Relaxed structures: I41md TaP(001) on P3221 SiO2(01-11)

3 cells of TaP(001) on 1 of SiO2(01-11), with [1-10] along [2-1-10]; the film is strained by +3.9% and −2.8% in the plane and +0.0% along its normal. The learned potential PET-MAD placed the film on the substrate, for up to three pairs of terminations. DFT then relaxed up to 6 Å on each side of the interface, with the rest of the substrate held and the rest of the film rigid, and the same atoms of each slab alone.

The interface (36 O, 15 P, 18 Si and 15 Ta atoms), relaxed in r2SCAN+rVV10:
84
Lattice="4.874 0 0 2.437 6.8404 0 0 0 46.08" pbc="T T F"
O 3.545 5.478 6.789
O 1.808 3.472 7.588
Si 2.731 4.816 7.904
O 4.761 1.616 8.054
Si 1.31 2.265 8.474
O 2.303 0.99 8.602
O 6.52 5.864 8.693
Si 3.807 0.562 8.759
O 3.58 4.306 9.262
O 1.1 2.708 10.035
O 4.152 0.84 10.705
Si 3.594 4.703 10.793
O 4.586 5.973 11.076
Si 5.047 2.236 11.227
O 2.179 5.136 11.428
Si 6.034 6.329 11.647
O 4.017 3.386 11.656
O 1.107 1.922 12.482
O 5.981 6.646 13.223
Si 1.132 2.183 14.078
O 4.112 5.115 14.226
O 2.092 3.445 14.398
Si 5.047 6.402 14.513
O 4.529 2.519 14.628
O 1.675 0.849 14.8
Si 3.569 3.78 14.949
O 5.981 6.158 15.804
O 3.544 4.042 16.544
Si 6.006 6.419 17.399
O 1.675 2.51 17.548
O 4.529 0.84 17.72
Si 2.61 3.797 17.835
O 4.529 6.755 17.95
O 6.549 5.085 18.122
Si 1.132 1.176 18.27
O 3.544 3.553 19.125
O 1.107 1.437 19.866
Si 3.545 3.827 20.715
O 6.505 6.769 20.703
O 4.491 5.105 20.996
Si 4.994 1.188 21.124
O 2.057 4.176 21.23
O 4.093 2.491 21.421
Si 5.981 5.459 21.483
O 0.908 0.846 22.495
O 5.981 5.848 23.052
O 4.206 4.159 23.938
Si 1.227 1.246 24.027
O 2.378 2.356 23.978
Si 5.125 5.421 24.342
O 4.211 6.74 24.821
O 4.798 1.756 24.888
Si 3.547 3.007 24.937
O 6.038 5.207 25.634
Ta 2.341 4.082 27.124
Ta 4.868 6.314 27.133
Ta 4.701 1.84 27.195
P 2.3 1.785 28.007
P 2.402 6.386 28.028
P 4.733 4.075 28.081
Ta 3.551 0.653 29.9
Ta 1.119 2.924 29.908
Ta 3.559 5.226 29.923
P 1.121 0.659 30.882
P 3.55 2.933 30.87
P 5.997 5.215 30.871
Ta 2.336 1.797 32.748
Ta 4.773 4.077 32.748
Ta 2.336 6.357 32.748
P 4.775 1.798 33.7
P 2.338 4.078 33.7
P 4.775 6.358 33.7
Ta 1.123 0.659 35.566
Ta 3.56 2.94 35.566
Ta 5.997 5.22 35.566
P 3.562 0.658 36.535
P 1.125 2.939 36.535
P 3.562 5.219 36.535
Ta 4.781 1.801 38.457
Ta 2.344 4.081 38.457
Ta 4.781 6.361 38.457
P 2.342 1.8 39.387
P 4.779 4.081 39.387
P 2.342 6.361 39.387

The strained slab of I41md TaP(001) alone (15 P and 15 Ta atoms), relaxed in r2SCAN+rVV10:
30
Lattice="4.874 0 0 2.437 6.8404 0 0 0 25.6" pbc="T T F"
Ta 4.769 1.809 6.629
Ta 2.332 4.089 6.629
Ta 4.768 6.369 6.63
P 2.332 1.809 7.458
P 4.769 4.089 7.458
P 2.332 6.369 7.458
Ta 3.55 0.669 9.359
Ta 1.113 2.949 9.359
Ta 3.55 5.229 9.359
P 1.113 0.669 10.314
P 3.55 2.949 10.314
P 5.987 5.229 10.314
Ta 2.332 1.809 12.191
Ta 4.769 4.089 12.191
Ta 2.332 6.369 12.191
P 4.771 1.81 13.143
P 2.334 4.09 13.143
P 4.771 6.37 13.143
Ta 1.119 0.672 15.009
Ta 3.556 2.952 15.009
Ta 5.993 5.232 15.009
P 3.558 0.671 15.977
P 1.121 2.951 15.977
P 3.558 5.231 15.977
Ta 4.777 1.813 17.899
Ta 2.34 4.093 17.899
Ta 4.777 6.373 17.899
P 2.338 1.813 18.83
P 4.775 4.093 18.83
P 2.338 6.373 18.83
